Relaxed structures: I4/mmm Hf3Te2(001) on I4/mcm Cr5B3(001)

2 cells of Hf3Te2(001) on 1 of Cr5B3(001), with [110] along [100]; the film is strained by +3.8% and +3.8% in the plane and −2.2% along its normal. The learned potential PET-MAD placed the film on the substrate, for up to three pairs of terminations. DFT then relaxed up to 6 Å on each side of the interface, with the rest of the substrate held and the rest of the film rigid, and the same atoms of each slab alone.

The interface (18 B, 30 Cr, 12 Hf and 8 Te atoms), relaxed in r2SCAN+rVV10:
68
Lattice="5.4044 0 0 0 5.4044 0 0 0 43.2" pbc="T T F"
B 0.003 0.001 6.752
B 2.703 2.704 6.751
Cr 1.73 0.974 7.353
Cr 4.429 1.729 7.353
Cr 0.973 3.678 7.355
Cr 3.675 4.433 7.353
B 3.327 0.625 8.768
B 0.624 2.077 8.766
B 4.779 3.327 8.766
B 2.077 4.78 8.768
Cr 0 0.001 8.911
Cr 2.701 2.703 8.91
Cr 1.777 0.927 10.262
Cr 4.479 1.778 10.261
Cr 0.924 3.628 10.262
Cr 3.628 4.48 10.261
B 0 0 11.282
B 2.702 2.702 11.282
Cr 3.629 0.926 12.302
Cr 0.926 1.776 12.302
Cr 4.478 3.629 12.302
Cr 1.776 4.478 12.302
Cr 0 0 13.741
B 2.064 0.638 13.741
B 4.766 2.064 13.741
Cr 2.702 2.702 13.741
B 0.638 3.34 13.741
B 3.34 4.766 13.741
Cr 3.629 0.926 15.18
Cr 0.926 1.776 15.18
Cr 4.478 3.629 15.18
Cr 1.776 4.478 15.18
B 0 0 16.21
B 2.702 2.702 16.21
Cr 1.788 0.915 17.218
Cr 4.49 1.788 17.218
Cr 0.914 3.617 17.218
Cr 3.617 4.49 17.218
Cr 0 0 18.609
Cr 2.702 2.702 18.609
B 3.328 0.626 18.708
B 0.626 2.076 18.708
B 4.778 3.328 18.708
B 2.076 4.779 18.708
Cr 1.737 0.966 20.063
Cr 4.439 1.737 20.063
Cr 0.966 3.668 20.063
Cr 3.668 4.439 20.063
Te 0.001 0.001 21.803
Te 2.702 2.703 21.803
Hf 2.703 0.001 22.921
Hf 0 2.703 22.921
Hf 0.001 0 24.67
Hf 2.703 2.704 24.67
Hf 2.703 0.001 26.359
Hf 0.001 2.703 26.359
Te 2.701 2.701 27.646
Te 5.403 5.403 27.646
Te -0.001 2.699 30.684
Te 2.702 5.401 30.684
Hf 0.004 0 31.97
Hf 2.706 2.702 31.97
Hf 0.004 2.701 33.616
Hf 2.706 5.404 33.616
Hf 2.704 2.701 35.254
Hf 0.002 5.403 35.254
Te 0.003 2.699 36.545
Te 2.705 5.401 36.545

The strained slab of I4/mmm Hf3Te2(001) alone (12 Hf and 8 Te atoms), relaxed in r2SCAN+rVV10:
20
Lattice="5.4044 0 0 0 5.4044 0 0 0 28" pbc="T T F"
Te 0.002 0.011 6.597
Te 2.704 2.713 6.597
Hf 2.704 0.01 7.925
Hf 0.002 2.712 7.925
Hf 0.002 0.01 9.542
Hf 2.704 2.712 9.542
Hf 2.704 0.011 11.194
Hf 0.002 2.713 11.194
Te 0 0.008 12.481
Te 2.702 2.71 12.481
Te 2.703 0.006 15.519
Te 0.001 2.708 15.519
Hf 0.005 0.01 16.805
Hf 2.707 2.712 16.805
Hf 2.708 0.009 18.451
Hf 0.006 2.711 18.451
Hf 0.003 0.009 20.088
Hf 2.705 2.711 20.088
Te 2.706 0.006 21.38
Te 0.004 2.709 21.38

The interface (18 B, 30 Cr, 12 Hf and 8 Te atoms), relaxed in r2SCAN+rVV10:
68
Lattice="5.4044 0 0 0 5.4044 0 0 0 43.2" pbc="T T F"
B 2.702 2.704 6.516
Cr 1.785 0.976 7.228
Cr 4.425 1.786 7.23
Cr 0.975 3.618 7.229
Cr 3.619 4.428 7.228
Cr 0.001 0.001 8.544
B 3.332 0.624 8.597
B 0.626 2.072 8.595
B 4.779 3.333 8.595
B 2.072 4.778 8.596
Cr 2.702 2.703 8.677
Cr 1.77 0.922 10.066
Cr 4.483 1.77 10.066
Cr 0.921 3.636 10.066
Cr 3.636 4.483 10.066
B 0.001 0.001 11.092
B 2.703 2.702 11.077
Cr 3.629 0.926 12.097
Cr 0.926 1.776 12.097
Cr 4.478 3.629 12.097
Cr 1.776 4.478 12.097
Cr 0 0 13.536
B 2.064 0.638 13.536
B 4.766 2.064 13.536
Cr 2.702 2.702 13.536
B 0.638 3.34 13.536
B 3.34 4.766 13.536
Cr 3.629 0.926 14.975
Cr 0.926 1.776 14.975
Cr 4.478 3.629 14.975
Cr 1.776 4.478 14.975
B 0 0 15.994
B 2.702 2.702 16.008
Cr 1.779 0.916 17.013
Cr 4.488 1.779 17.013
Cr 0.916 3.625 17.013
Cr 3.626 4.488 17.013
Cr 0 0 18.419
Cr 2.702 2.702 18.431
B 3.324 0.622 18.494
B 0.622 2.081 18.494
B 4.783 3.323 18.494
B 2.081 4.783 18.494
Cr 1.725 0.971 19.872
Cr 4.434 1.725 19.872
Cr 0.971 3.679 19.871
Cr 3.68 4.433 19.87
B 2.703 2.702 20.542
Te 0.006 2.698 22.037
Te 2.707 5.402 22.037
Hf 2.709 2.699 23.08
Hf 0.005 5.4 23.059
Hf 0.007 2.697 24.84
Hf 2.708 5.401 24.84
Hf 2.709 2.698 26.486
Hf 0.007 5.4 26.486
Te 0.004 2.695 27.773
Te 2.706 5.398 27.773
Te 2.707 2.693 30.811
Te 0.005 5.396 30.811
Hf 0.009 2.697 32.097
Hf 2.712 5.399 32.097
Hf 2.712 2.696 33.743
Hf 0.01 5.399 33.743
Hf 0.007 2.696 35.38
Hf 2.71 5.398 35.38
Te 2.711 2.694 36.672
Te 0.009 5.396 36.672
